Relaxed structures: Fm-3m Li2S(110) on I-42d ZnSiAs2(110)

2 cells of Li2S(110) on 1 of ZnSiAs2(110), with [1-12] along [1-11]; the film is strained by −1.2% and −3.7% in the plane and +1.1% along its normal. The learned potential PET-MAD placed the film on the substrate, for up to three pairs of terminations. DFT then relaxed up to 6 Å on each side of the interface, with the rest of the substrate held and the rest of the film rigid, and the same atoms of each slab alone.

The interface (24 As, 36 Li, 18 S, 12 Si and 12 Zn atoms), relaxed in r2SCAN+rVV10:
102
Lattice="6.734 0 0 -2.0907 6.4012 0 0 0 53.76" pbc="T T F"
As 1.37 3.942 6.724
As 5.725 0.596 7.029
Zn -0.705 3.013 7.523
Si 1.563 6.024 7.546
As 2.271 0.794 9.019
Zn 2.264 3.272 8.967
Si -2.055 6.389 9.056
As 4.592 4.024 9.161
As 5.685 0.818 11.013
Zn 3.385 0.008 11.078
Si 5.686 3.183 11.075
As 1.19 3.961 11.091
Zn 0 0 13.037
Si 2.322 3.201 13.037
As 4.556 3.96 12.987
As 2.293 0.841 13.087
Si 3.367 0 15.014
Zn -1.045 3.201 15.014
As 1.248 4.041 14.964
As 5.602 0.76 15.064
As 2.235 0.76 16.941
Si 0 0 16.991
Zn 2.322 3.201 16.991
As 4.615 4.041 17.041
As 5.66 0.841 18.918
Zn 3.367 0 18.968
Si -1.045 3.201 18.968
As 1.189 3.96 19.018
Zn 0 0 20.945
Si 2.322 3.201 20.945
As 4.556 3.96 20.895
As 2.293 0.841 20.995
Si 3.367 0 22.922
Zn -1.045 3.201 22.922
As 1.248 4.041 22.872
As 5.602 0.76 22.972
As 2.221 0.77 24.825
Si 6.728 0.004 24.898
Zn 2.316 3.209 24.915
As 4.612 4.045 24.936
Zn 3.339 0.006 26.825
As 5.631 0.84 26.817
Si -1.032 3.198 26.846
As 1.188 3.977 26.954
Zn 0.113 0.008 28.753
Si 2.377 3.044 28.768
As 4.585 3.914 28.778
As 2.413 0.757 28.898
Li -0.795 2.903 30.729
S 1.59 3.763 30.781
Li 1.645 6.266 30.804
S 5.981 0.551 31.028
Li 1.448 1.329 31.081
Li 3.845 4.634 31.073
Li 0.475 4.551 32.94
S 2.644 0.529 32.991
Li 4.909 1.333 32.987
Li 2.723 2.918 32.952
S 4.975 3.734 32.959
Li -1.721 6.147 33.013
S 6.006 0.538 35.015
Li 1.546 1.331 35.002
Li -0.675 2.943 34.993
S 1.597 3.737 34.957
Li 3.869 4.532 34.993
Li 1.645 6.143 35.001
S 2.641 0.537 37.025
Li 4.912 1.332 37.026
Li 2.693 2.942 37.025
S 4.962 3.737 37.025
Li 0.5 4.532 37.026
Li -1.719 6.143 37.025
S 6.008 0.537 39.049
Li -0.674 2.942 39.05
S 1.595 3.737 39.049
Li 1.648 6.143 39.05
Li 1.546 1.332 39.05
Li 3.867 4.532 39.05
S 2.641 0.537 41.073
Li 4.912 1.332 41.075
Li 2.693 2.942 41.074
S 4.962 3.737 41.073
Li 0.5 4.532 41.075
Li -1.719 6.143 41.074
S 6.009 0.537 43.072
Li 1.544 1.333 43.087
Li -0.671 2.94 43.084
S 1.597 3.737 43.072
Li 3.866 4.534 43.087
Li 1.651 6.141 43.084
S 2.642 0.537 45.127
Li 4.926 1.322 45.101
Li 2.679 2.952 45.103
S 4.964 3.738 45.127
Li 0.513 4.523 45.101
Li -1.733 6.153 45.103
Li 1.447 1.407 47.034
Li -0.566 2.867 47.026
Li 3.768 4.608 47.034
Li 1.756 6.068 47.026
S 6.012 0.538 47.112
S 1.599 3.739 47.112

The strained slab of Fm-3m Li2S(110) alone (36 Li and 18 S atoms), relaxed in r2SCAN+rVV10:
54
Lattice="6.734 0 0 -2.0907 6.4012 0 0 0 30.24" pbc="T T F"
S 6.002 0.539 7.039
S 1.59 3.739 7.039
Li 1.444 1.403 7.111
Li -0.584 2.874 7.117
Li 3.766 4.604 7.111
Li 1.737 6.075 7.118
S 2.634 0.539 9.022
Li 4.916 1.326 9.044
Li 2.674 2.953 9.043
S 4.956 3.74 9.022
Li 0.503 4.526 9.044
Li -1.739 6.153 9.043
S 6 0.539 11.081
Li 1.536 1.334 11.069
Li -0.682 2.944 11.071
S 1.588 3.739 11.081
Li 3.858 4.535 11.069
Li 1.64 6.144 11.071
S 2.631 0.538 13.095
Li 4.903 1.333 13.096
Li 2.684 2.944 13.095
S 4.953 3.739 13.095
Li 0.491 4.534 13.096
Li -1.728 6.144 13.095
S 5.999 0.538 15.119
Li 1.536 1.333 15.12
Li -0.683 2.944 15.119
S 1.586 3.739 15.119
Li 3.858 4.534 15.12
Li 1.639 6.144 15.119
S 2.631 0.538 17.143
Li 4.903 1.333 17.144
Li 2.684 2.944 17.143
S 4.953 3.739 17.143
Li 0.491 4.534 17.144
Li -1.728 6.144 17.143
S 6 0.539 19.141
S 1.588 3.739 19.141
Li 1.535 1.335 19.157
Li -0.68 2.942 19.154
Li 3.857 4.536 19.157
Li 1.642 6.142 19.154
S 2.633 0.539 21.197
Li 4.917 1.324 21.17
Li 2.67 2.954 21.172
S 4.955 3.739 21.197
Li 0.504 4.525 21.17
Li -1.742 6.155 21.172
Li 1.438 1.409 23.103
Li -0.575 2.869 23.096
Li 3.759 4.61 23.103
Li 1.747 6.069 23.096
S 6.003 0.54 23.181
S 1.59 3.74 23.181
